Relaxed surfaces of Fe4GeO8 (R3m)

Miller indices refer to the conventional cell with roughly a = 5.9 Å, c = 14.3 Å. A slab's termination, or an adsorbate's site, needn't be the most stable one. Unless it was free, the lattice is the bulk crystal's, which may come from another functional.

A (0001) slab (12 Fe, 3 Ge and 24 O atoms, net moment 29.9 μB), relaxed in r2SCAN with the first 13 atoms held:
39
Lattice="5.9103 0 0 -2.9551 5.1184 0 0 0 26.6616" pbc="T T F"
Ge 0 3.412 11.701
O 0 0 12.206
O -1.466 2.566 12.211
O 1.466 2.566 12.211
O 0 5.105 12.211
Fe 1.442 0.832 13.341
Fe 4.469 0.832 13.341
Fe 2.955 3.454 13.341
O 0 1.686 14.339
O -1.495 4.276 14.339
O 1.495 4.276 14.339
O 2.955 1.706 14.498
Fe 0 3.412 14.961
O 0 1.726 7.455
O -1.46 4.255 7.455
O 1.46 4.255 7.455
Ge 0 0 7.554
O 2.955 1.706 7.623
Fe 2.955 0.061 8.634
Fe 1.53 2.529 8.634
Fe 4.38 2.529 8.634
O 1.436 0.829 9.609
O 4.474 0.829 9.609
O 2.955 3.46 9.609
O 0 3.412 9.843
Fe 0 0 10.391
Ge 2.955 1.706 16.318
O 0 3.412 16.844
O 1.514 0.874 16.853
O 4.397 0.874 16.853
O 2.955 3.371 16.853
Fe 0 1.71 18.001
Fe -1.474 4.263 18.001
Fe 1.474 4.263 18.001
O 0 0 18.895
O -1.433 2.585 19.066
O 1.433 2.585 19.066
O 0 5.067 19.066
Fe 2.955 1.706 19.441

A (02-21) slab (20 Fe, 5 Ge and 40 O atoms, net moment 50 μB), relaxed in r2SCAN with the first 21 atoms held:
65
Lattice="5.9103 0 0 -2.9551 9.4177 0 0 0 25.5231" pbc="T T F"
O 0 0.894 10.902
O 2.955 0.892 10.888
O -1.466 5.606 10.883
O 1.466 5.606 10.883
O 1.495 2.836 12.104
O 4.415 2.836 12.104
O 0 7.54 12.134
O 2.955 7.7 12.143
Ge 0 0.085 12.475
Fe 2.955 1.706 12.731
Fe -1.442 6.403 12.792
Fe 1.442 6.403 12.792
Fe 0 3.291 13.065
O 1.466 0.434 13.4
O 4.444 0.434 13.4
O 0 5.137 13.405
O 2.955 5.139 13.419
O -1.46 7.081 14.621
O 1.46 7.081 14.621
O 0 2.367 14.651
O 2.955 2.527 14.659
O 2.955 7.966 6.848
O 1.463 3.73 7.023
O 4.448 3.73 7.023
O 0 8.554 7.175
Fe 0 2.877 7.574
Fe -1.526 7.337 7.813
Fe 1.526 7.337 7.813
Ge 2.955 0.72 7.87
Fe 2.955 4.144 7.906
O 1.426 1.32 8.334
O 4.484 1.32 8.334
O 0 6.056 8.348
O 2.955 5.963 8.443
O 2.955 3.237 9.563
O 0 3.47 9.61
O -1.499 8.026 9.599
O 1.499 8.026 9.599
Ge 0 5.261 9.94
Fe 2.955 6.806 10.205
Fe 1.498 2.194 10.281
Fe 4.412 2.194 10.281
Fe 0 8.462 10.58
Ge 2.955 4.312 14.961
Fe 1.428 1.224 15.334
Fe 4.482 1.224 15.334
Fe 0 6.006 15.262
Fe 2.955 7.478 15.63
O 2.955 0.033 15.906
O 1.487 4.645 15.888
O 4.424 4.645 15.888
O 2.955 9.339 15.906
O 0 6.831 17.068
O 1.395 1.882 17.19
O 4.515 1.882 17.19
O 2.955 6.575 17.259
Ge 0 8.583 17.478
Fe 0 0.501 17.816
Fe -1.517 5.328 17.751
Fe 1.517 5.328 17.751
Fe 2.955 2.44 17.902
O 2.955 4.18 18.398
O -1.453 8.937 18.379
O 1.453 8.937 18.379
O 0 4.779 18.621
